Relaxed structures: P63/mmc MoSe2(0001) on F-43m GaN(111)A

4 cells of MoSe2(0001) on 4 of GaN(111)A, with [2-1-10] along [10-1]; the film is strained by −3.9% and −3.9% in the plane and +2.4% along its normal. The learned potential PET-MAD placed the film on the substrate, for up to three pairs of terminations. DFT then relaxed up to 6 Å on each side of the interface, with the rest of the substrate held and the rest of the film rigid, and the same atoms of each slab alone.

The interface (36 Ga, 16 Mo, 36 N and 32 Se atoms), relaxed in r2SCAN+rVV10:
120
Lattice="6.359 0 0 -3.1795 5.5071 0 0 0 61.44" pbc="T T F"
N 1.621 2.769 6.884
N 4.746 2.767 6.886
N 3.185 5.475 6.886
Ga 3.185 3.671 7.43
Ga 1.376 1.044 7.499
Ga 4.993 1.042 7.5
Ga 0.004 3.416 7.5
N 1.61 0.908 9.431
N 4.754 0.907 9.431
N 0.002 3.691 9.43
N 3.182 3.671 9.45
Ga 0.002 1.836 10.099
Ga 3.182 1.857 10.07
Ga -1.606 4.579 10.069
Ga 1.61 4.579 10.069
N 0 1.836 12.021
N 3.179 1.836 12.021
N -1.59 4.589 12.021
N 1.59 4.589 12.021
Ga 0 0 12.67
Ga 3.18 0 12.67
Ga -1.59 2.754 12.67
Ga 1.59 2.754 12.67
N 0 0 14.617
N 3.18 0 14.617
N -1.59 2.754 14.617
N 1.59 2.754 14.617
Ga 1.59 0.918 15.266
Ga 4.769 0.918 15.266
Ga 0 3.671 15.266
Ga 3.179 3.671 15.266
N 1.59 0.918 17.213
N 4.769 0.918 17.213
N 0 3.671 17.213
N 3.179 3.671 17.213
Ga 0 1.836 17.862
Ga 3.179 1.836 17.862
Ga -1.59 4.589 17.862
Ga 1.59 4.589 17.862
N 0 1.836 19.809
N 3.179 1.836 19.809
N -1.59 4.589 19.809
N 1.59 4.589 19.809
Ga 0 0 20.458
Ga 3.179 0 20.458
Ga -1.59 2.754 20.458
Ga 1.59 2.754 20.458
N 0 0 22.405
N 3.179 0 22.405
N -1.59 2.754 22.405
N 1.59 2.754 22.405
Ga 1.59 0.918 23.054
Ga 4.769 0.918 23.054
Ga 0 3.671 23.054
Ga 3.179 3.671 23.054
N 1.608 0.929 25.008
N 4.751 0.929 25.009
N 3.179 3.65 25.008
N 0 3.671 24.994
Ga 0 1.827 25.616
Ga -1.598 4.594 25.614
Ga 1.598 4.594 25.616
Ga 3.179 1.836 25.724
N 0 1.8 27.534
N -1.622 4.608 27.532
N 1.621 4.608 27.534
N 3.18 1.836 27.837
Ga 0 0 28.289
Ga -1.486 2.815 28.26
Ga 1.485 2.814 28.262
Ga -0.001 5.387 28.26
N -0.002 3.674 29.489
Se 1.558 0.907 30.979
Se 4.793 0.908 30.992
Se 3.176 3.713 30.977
Se 0 3.675 31.278
Mo 0.002 0.003 32.754
Mo 3.169 0.091 32.791
Mo 1.668 2.713 32.791
Mo 4.687 2.723 32.791
Se -0.001 3.675 34.424
Se 1.566 0.912 34.516
Se 4.785 0.913 34.507
Se 3.176 3.701 34.517
Se -0.008 1.847 37.883
Se 3.171 1.847 37.883
Se -1.598 4.601 37.883
Se 1.581 4.601 37.883
Mo 3.171 0.011 39.586
Mo 6.351 0.011 39.586
Mo 1.581 2.765 39.586
Mo 4.761 2.765 39.586
Se -0.008 1.847 41.288
Se 3.172 1.847 41.288
Se -1.597 4.601 41.288
Se 1.582 4.601 41.288
Se 3.173 0.006 44.603
Se 6.353 0.006 44.603
Se 1.584 2.76 44.603
Se 4.763 2.76 44.603
Mo -0.007 1.843 46.305
Mo 3.173 1.843 46.305
Mo -1.596 4.596 46.305
Mo 1.583 4.596 46.305
Se 3.174 0.007 48.007
Se 6.353 0.007 48.007
Se 1.584 2.76 48.007
Se 4.763 2.76 48.007
Se -0.005 1.84 51.318
Se 3.175 1.84 51.318
Se -1.595 4.593 51.318
Se 1.585 4.593 51.318
Mo 3.175 0.004 53.012
Mo 6.354 0.004 53.012
Mo 1.585 2.758 53.012
Mo 4.765 2.758 53.012
Se -0.003 1.841 54.714
Se 3.177 1.841 54.714
Se -1.592 4.594 54.714
Se 1.587 4.594 54.714

The strained slab of P63/mmc MoSe2(0001) alone (16 Mo and 32 Se atoms), relaxed in r2SCAN+rVV10:
48
Lattice="6.359 0 0 -3.1795 5.5071 0 0 0 38.4" pbc="T T F"
Se 1.589 0.93 7.409
Se 4.769 0.93 7.408
Se -0.001 3.683 7.406
Se 3.179 3.683 7.41
Mo -0.001 0.013 9.11
Mo 3.18 0.01 9.109
Mo -1.588 2.765 9.109
Mo 1.587 2.766 9.109
Se 1.59 0.93 10.809
Se 4.769 0.93 10.81
Se 0 3.684 10.812
Se 3.179 3.683 10.808
Se -0.002 1.851 14.095
Se 3.177 1.851 14.095
Se -1.592 4.605 14.095
Se 1.587 4.605 14.095
Mo -0.002 0.015 15.798
Mo 3.177 0.015 15.798
Mo -1.592 2.769 15.798
Mo 1.587 2.769 15.798
Se -0.002 1.851 17.5
Se 3.178 1.851 17.5
Se -1.592 4.605 17.5
Se 1.588 4.605 17.5
Se 0 0.011 20.815
Se 3.179 0.011 20.815
Se -1.59 2.764 20.815
Se 1.589 2.764 20.815
Mo -0.001 1.847 22.517
Mo 3.179 1.847 22.517
Mo -1.59 4.6 22.517
Mo 1.589 4.6 22.517
Se 0 0.011 24.219
Se 3.18 0.011 24.219
Se -1.59 2.765 24.219
Se 1.59 2.765 24.219
Se 0.001 1.844 27.53
Se 3.181 1.844 27.53
Se -1.589 4.598 27.53
Se 1.591 4.598 27.53
Mo 0.001 0.009 29.224
Mo 3.181 0.009 29.224
Mo -1.589 2.762 29.224
Mo 1.591 2.762 29.224
Se 0.003 1.845 30.926
Se 3.183 1.845 30.926
Se -1.586 4.598 30.926
Se 1.593 4.598 30.926

The interface (36 Ga, 16 Mo, 36 N and 32 Se atoms), relaxed in r2SCAN+rVV10:
120
Lattice="6.359 0 0 -3.1795 5.5071 0 0 0 64" pbc="T T F"
Ga -1.561 2.764 7.337
N -1.587 2.752 9.265
N 0.002 0 9.387
N 3.179 0 9.388
N 1.591 2.751 9.389
Ga 1.591 0.917 9.794
Ga 4.771 0.885 9.853
Ga 0.03 3.687 9.856
Ga 3.155 3.686 9.852
N 1.592 0.918 11.86
N 4.771 0.925 11.86
N -0.004 3.667 11.861
N 3.188 3.667 11.86
Ga 0.008 1.832 12.46
Ga 3.177 1.832 12.46
Ga -1.588 4.595 12.46
Ga 1.592 4.589 12.459
N 0 1.836 14.428
N 3.179 1.836 14.428
N -1.59 4.589 14.428
N 1.59 4.589 14.428
Ga 0 0 15.077
Ga 3.18 0 15.077
Ga -1.59 2.754 15.077
Ga 1.59 2.754 15.077
N 0 0 17.024
N 3.18 0 17.024
N -1.59 2.754 17.024
N 1.59 2.754 17.024
Ga 1.59 0.918 17.673
Ga 4.769 0.918 17.673
Ga 0 3.671 17.673
Ga 3.179 3.671 17.673
N 1.59 0.918 19.62
N 4.769 0.918 19.62
N 0 3.671 19.62
N 3.179 3.671 19.62
Ga 0 1.836 20.269
Ga 3.179 1.836 20.269
Ga -1.59 4.589 20.269
Ga 1.59 4.589 20.269
N 0 1.836 22.216
N 3.179 1.836 22.216
N -1.59 4.589 22.216
N 1.59 4.589 22.216
Ga 0 0 22.865
Ga 3.179 0 22.865
Ga -1.59 2.754 22.865
Ga 1.59 2.754 22.865
N 0 0 24.812
N 3.179 0 24.812
N -1.59 2.754 24.812
N 1.59 2.754 24.812
Ga 1.59 0.918 25.461
Ga 4.769 0.918 25.461
Ga 0 3.671 25.461
Ga 3.179 3.671 25.461
N 1.587 0.917 27.41
N 4.77 0.917 27.41
N -0.001 3.672 27.396
N 3.178 3.674 27.41
Ga 3.178 1.836 27.991
Ga -0.001 1.82 28.084
Ga -1.606 4.598 28.085
Ga 1.603 4.598 28.084
N -0.003 1.83 30.023
N 3.178 1.837 30.019
N -1.602 4.596 30.023
N 1.593 4.594 30.023
Ga -1.552 2.78 30.378
Ga 1.549 2.777 30.38
Ga -0.004 5.461 30.378
Se 6.353 0.009 33.096
Se 3.173 0.014 33.155
Se 1.588 2.76 33.155
Se 4.758 2.76 33.155
Mo 1.57 0.919 34.838
Mo 4.777 0.918 34.838
Mo -0.006 3.68 34.837
Mo 3.173 3.696 34.838
Se 3.173 0.01 36.544
Se 1.584 2.762 36.544
Se 4.762 2.762 36.543
Se 6.353 0.009 36.557
Se 1.585 0.927 39.804
Se 4.764 0.927 39.804
Se -0.005 3.68 39.804
Se 3.175 3.68 39.804
Mo -0.005 0.009 41.507
Mo 3.175 0.009 41.507
Mo -1.594 2.763 41.507
Mo 1.585 2.763 41.507
Se 1.585 0.927 43.209
Se 4.765 0.927 43.209
Se -0.004 3.681 43.209
Se 3.175 3.681 43.209
Se 0.001 0.008 46.523
Se 3.18 0.008 46.523
Se -1.589 2.762 46.523
Se 1.59 2.762 46.523
Mo 1.59 0.926 48.226
Mo 4.769 0.926 48.226
Mo 0 3.68 48.226
Mo 3.18 3.68 48.226
Se 0 0.009 49.928
Se 3.18 0.009 49.928
Se -1.589 2.762 49.928
Se 1.59 2.762 49.928
Se 1.593 0.926 53.239
Se 4.772 0.926 53.239
Se 0.003 3.68 53.239
Se 3.183 3.68 53.239
Mo 0.003 0.009 54.933
Mo 3.182 0.009 54.933
Mo -1.587 2.762 54.933
Mo 1.593 2.762 54.933
Se 1.593 0.929 56.635
Se 4.773 0.929 56.635
Se 0.004 3.682 56.635
Se 3.183 3.682 56.635
